Relaxed structures from a DFT study of TaH3 adsorbed on N-terminated ε-TaN(10-11)

They can include metastable forms and reference structures, such as a clean host or a free molecule. Learned potentials proposed many of the starting structures, and made any amorphous part.

A slab (H3N48Ta49), relaxed in rev-vdW-DF2 with the first 56 atoms held:
100
Lattice="10.7408 0 0 0 10.4199 0 0 0 25" pbc="T T F"
N 3.712 1.023 6
N 9.083 3.628 6
N 3.712 6.233 6
N 9.083 8.838 6
Ta 5.541 0 6.553
Ta 0.17 2.605 6.553
Ta 5.541 5.21 6.553
Ta 0.17 7.815 6.553
Ta 2.224 0 6.961
N 7.594 0.559 6.961
Ta 7.594 2.605 6.961
N 2.224 3.164 6.961
Ta 2.224 5.21 6.961
N 7.594 5.769 6.961
Ta 7.594 7.815 6.961
N 2.224 8.374 6.961
Ta 9.648 0 7.369
Ta 4.277 2.605 7.369
Ta 9.648 5.21 7.369
Ta 4.277 7.815 7.369
N 0.735 1.023 7.922
N 6.106 3.628 7.922
N 0.735 6.233 7.922
N 6.106 8.838 7.922
N 5.292 1.023 8.447
N 10.662 3.628 8.447
N 5.292 6.233 8.447
N 10.662 8.838 8.447
Ta 7.12 0 9
Ta 1.75 2.605 9
Ta 7.12 5.21 9
Ta 1.75 7.815 9
Ta 3.803 0 9.408
N 9.174 0.559 9.408
Ta 9.174 2.605 9.408
N 3.803 3.164 9.408
Ta 3.803 5.21 9.408
N 9.174 5.769 9.408
Ta 9.174 7.815 9.408
N 3.803 8.374 9.408
Ta 0.486 0 9.816
Ta 5.857 2.605 9.816
Ta 0.486 5.21 9.816
Ta 5.857 7.815 9.816
N 2.315 1.023 10.369
N 7.685 3.628 10.369
N 2.315 6.233 10.369
N 7.685 8.838 10.369
N 6.872 1.023 10.894
N 1.501 3.628 10.894
N 6.872 6.233 10.894
N 1.501 8.838 10.894
Ta 8.7 0 11.447
Ta 3.33 2.605 11.447
Ta 8.7 5.21 11.447
Ta 3.33 7.815 11.447
N 0.012 0.545 11.848
Ta 0.018 2.589 11.847
N 5.394 3.178 11.831
Ta 5.393 0 11.867
Ta 5.386 5.21 11.854
N 0.009 5.752 11.863
Ta 0.027 7.789 11.85
N 5.385 8.379 11.855
Ta 7.45 2.594 12.259
Ta 2.061 5.212 12.269
Ta 7.441 7.81 12.275
Ta 2.064 10.411 12.267
N 3.887 1.028 12.79
N 9.273 3.62 12.792
N 3.896 6.237 12.809
N 9.285 8.82 12.791
N 8.441 0.974 13.342
N 3.029 3.618 13.339
N 8.39 6.189 13.356
N 3.06 8.832 13.355
Ta 4.915 2.654 13.864
Ta 10.347 5.197 13.942
Ta 4.987 7.846 13.938
Ta 10.367 10.403 13.917
N 6.986 3.164 14.233
Ta 6.896 0.007 14.3
N 1.639 0.561 14.34
Ta 1.481 2.582 14.265
N 1.626 5.795 14.32
Ta 1.505 7.808 14.266
N 7.03 8.417 14.334
Ta 6.87 5.209 14.398
Ta 3.731 0.09 14.599
Ta 3.717 5.266 14.606
Ta 9.102 7.831 14.597
Ta 9.062 2.561 14.665
N 0.015 3.554 15.145
N 5.336 6.255 15.171
N 0.011 8.776 15.157
N 5.39 1.079 15.317
Ta 6.516 2.542 16.166
H 6.752 4.453 16.186
H 8.374 2.697 16.439
H 6.248 3.024 17.902

A slab (H3N48Ta49), relaxed in rev-vdW-DF2 with the first 56 atoms held:
100
Lattice="10.7408 0 0 0 10.4199 0 0 0 25" pbc="T T F"
N 3.712 1.023 6
N 9.083 3.628 6
N 3.712 6.233 6
N 9.083 8.838 6
Ta 5.541 0 6.553
Ta 0.17 2.605 6.553
Ta 5.541 5.21 6.553
Ta 0.17 7.815 6.553
Ta 2.224 0 6.961
N 7.594 0.559 6.961
Ta 7.594 2.605 6.961
N 2.224 3.164 6.961
Ta 2.224 5.21 6.961
N 7.594 5.769 6.961
Ta 7.594 7.815 6.961
N 2.224 8.374 6.961
Ta 9.648 0 7.369
Ta 4.277 2.605 7.369
Ta 9.648 5.21 7.369
Ta 4.277 7.815 7.369
N 0.735 1.023 7.922
N 6.106 3.628 7.922
N 0.735 6.233 7.922
N 6.106 8.838 7.922
N 5.292 1.023 8.447
N 10.662 3.628 8.447
N 5.292 6.233 8.447
N 10.662 8.838 8.447
Ta 7.12 0 9
Ta 1.75 2.605 9
Ta 7.12 5.21 9
Ta 1.75 7.815 9
Ta 3.803 0 9.408
N 9.174 0.559 9.408
Ta 9.174 2.605 9.408
N 3.803 3.164 9.408
Ta 3.803 5.21 9.408
N 9.174 5.769 9.408
Ta 9.174 7.815 9.408
N 3.803 8.374 9.408
Ta 0.486 0 9.816
Ta 5.857 2.605 9.816
Ta 0.486 5.21 9.816
Ta 5.857 7.815 9.816
N 2.315 1.023 10.369
N 7.685 3.628 10.369
N 2.315 6.233 10.369
N 7.685 8.838 10.369
N 6.872 1.023 10.894
N 1.501 3.628 10.894
N 6.872 6.233 10.894
N 1.501 8.838 10.894
Ta 8.7 0 11.447
Ta 3.33 2.605 11.447
Ta 8.7 5.21 11.447
Ta 3.33 7.815 11.447
N 5.38 3.152 11.848
N 0.02 5.775 11.839
Ta 5.397 10.395 11.85
N 0.013 0.557 11.857
Ta 0.025 2.596 11.865
Ta 5.386 5.195 11.851
Ta 0.017 7.811 11.857
N 5.381 8.356 11.859
Ta 7.434 2.598 12.266
Ta 2.071 5.202 12.27
Ta 7.435 7.818 12.267
Ta 2.071 10.419 12.268
N 3.914 1.011 12.786
N 9.258 3.624 12.79
N 3.897 6.224 12.804
N 9.266 8.838 12.807
N 8.421 1.014 13.349
N 3.064 3.593 13.341
N 8.396 6.218 13.339
N 3.044 8.816 13.335
Ta 10.341 0.035 13.938
Ta 4.99 2.589 13.917
Ta 10.278 5.242 13.878
Ta 4.985 7.8 13.938
N 1.651 0.568 14.334
Ta 1.548 2.572 14.319
N 6.998 3.164 14.343
Ta 6.851 5.184 14.27
N 1.601 5.82 14.274
Ta 1.488 7.86 14.286
N 7.003 8.391 14.324
Ta 6.875 10.406 14.268
Ta 3.731 0.029 14.592
Ta 9.085 2.67 14.598
Ta 9.095 7.852 14.609
Ta 3.675 5.191 14.685
N 5.381 6.166 15.145
N 5.387 0.965 15.156
N 10.738 8.835 15.155
N 0.008 3.644 15.31
H 2.459 3.725 15.73
Ta 1.112 5.094 16.151
H 2.954 5.606 16.432
H 0.692 5.909 17.716

A slab (H3N48Ta49), relaxed in rev-vdW-DF2 with the first 56 atoms held:
100
Lattice="10.7408 0 0 0 10.4199 0 0 0 25" pbc="T T F"
N 3.712 1.023 6
N 9.083 3.628 6
N 3.712 6.233 6
N 9.083 8.838 6
Ta 5.541 0 6.553
Ta 0.17 2.605 6.553
Ta 5.541 5.21 6.553
Ta 0.17 7.815 6.553
Ta 2.224 0 6.961
N 7.594 0.559 6.961
Ta 7.594 2.605 6.961
N 2.224 3.164 6.961
Ta 2.224 5.21 6.961
N 7.594 5.769 6.961
Ta 7.594 7.815 6.961
N 2.224 8.374 6.961
Ta 9.648 0 7.369
Ta 4.277 2.605 7.369
Ta 9.648 5.21 7.369
Ta 4.277 7.815 7.369
N 0.735 1.023 7.922
N 6.106 3.628 7.922
N 0.735 6.233 7.922
N 6.106 8.838 7.922
N 5.292 1.023 8.447
N 10.662 3.628 8.447
N 5.292 6.233 8.447
N 10.662 8.838 8.447
Ta 7.12 0 9
Ta 1.75 2.605 9
Ta 7.12 5.21 9
Ta 1.75 7.815 9
Ta 3.803 0 9.408
N 9.174 0.559 9.408
Ta 9.174 2.605 9.408
N 3.803 3.164 9.408
Ta 3.803 5.21 9.408
N 9.174 5.769 9.408
Ta 9.174 7.815 9.408
N 3.803 8.374 9.408
Ta 0.486 0 9.816
Ta 5.857 2.605 9.816
Ta 0.486 5.21 9.816
Ta 5.857 7.815 9.816
N 2.315 1.023 10.369
N 7.685 3.628 10.369
N 2.315 6.233 10.369
N 7.685 8.838 10.369
N 6.872 1.023 10.894
N 1.501 3.628 10.894
N 6.872 6.233 10.894
N 1.501 8.838 10.894
Ta 8.7 0 11.447
Ta 3.33 2.605 11.447
Ta 8.7 5.21 11.447
Ta 3.33 7.815 11.447
N 0.012 0.545 11.848
Ta 0.018 2.589 11.847
N 5.394 3.178 11.831
Ta 5.393 0 11.867
Ta 5.386 5.211 11.854
N 0.009 5.752 11.863
Ta 0.027 7.789 11.851
N 5.385 8.379 11.855
Ta 7.45 2.594 12.258
Ta 2.061 5.212 12.269
Ta 7.441 7.81 12.276
Ta 2.064 10.411 12.267
N 3.887 1.028 12.79
N 9.273 3.62 12.792
N 3.896 6.237 12.809
N 9.285 8.82 12.791
N 8.44 0.974 13.342
N 3.028 3.618 13.339
N 8.39 6.189 13.356
N 3.06 8.832 13.355
Ta 4.916 2.654 13.864
Ta 10.347 5.196 13.942
Ta 4.987 7.845 13.938
Ta 10.367 10.403 13.917
N 6.986 3.164 14.233
Ta 6.896 0.008 14.3
N 1.639 0.561 14.34
Ta 1.481 2.582 14.265
N 1.626 5.795 14.32
Ta 1.504 7.808 14.266
N 7.03 8.417 14.334
Ta 6.87 5.209 14.399
Ta 3.731 0.09 14.599
Ta 3.717 5.266 14.606
Ta 9.102 7.831 14.597
Ta 9.061 2.561 14.664
N 0.014 3.554 15.145
N 5.336 6.255 15.172
N 0.011 8.775 15.157
N 5.39 1.079 15.316
Ta 6.518 2.541 16.167
H 6.754 4.453 16.189
H 8.374 2.695 16.436
H 6.263 3.012 17.909
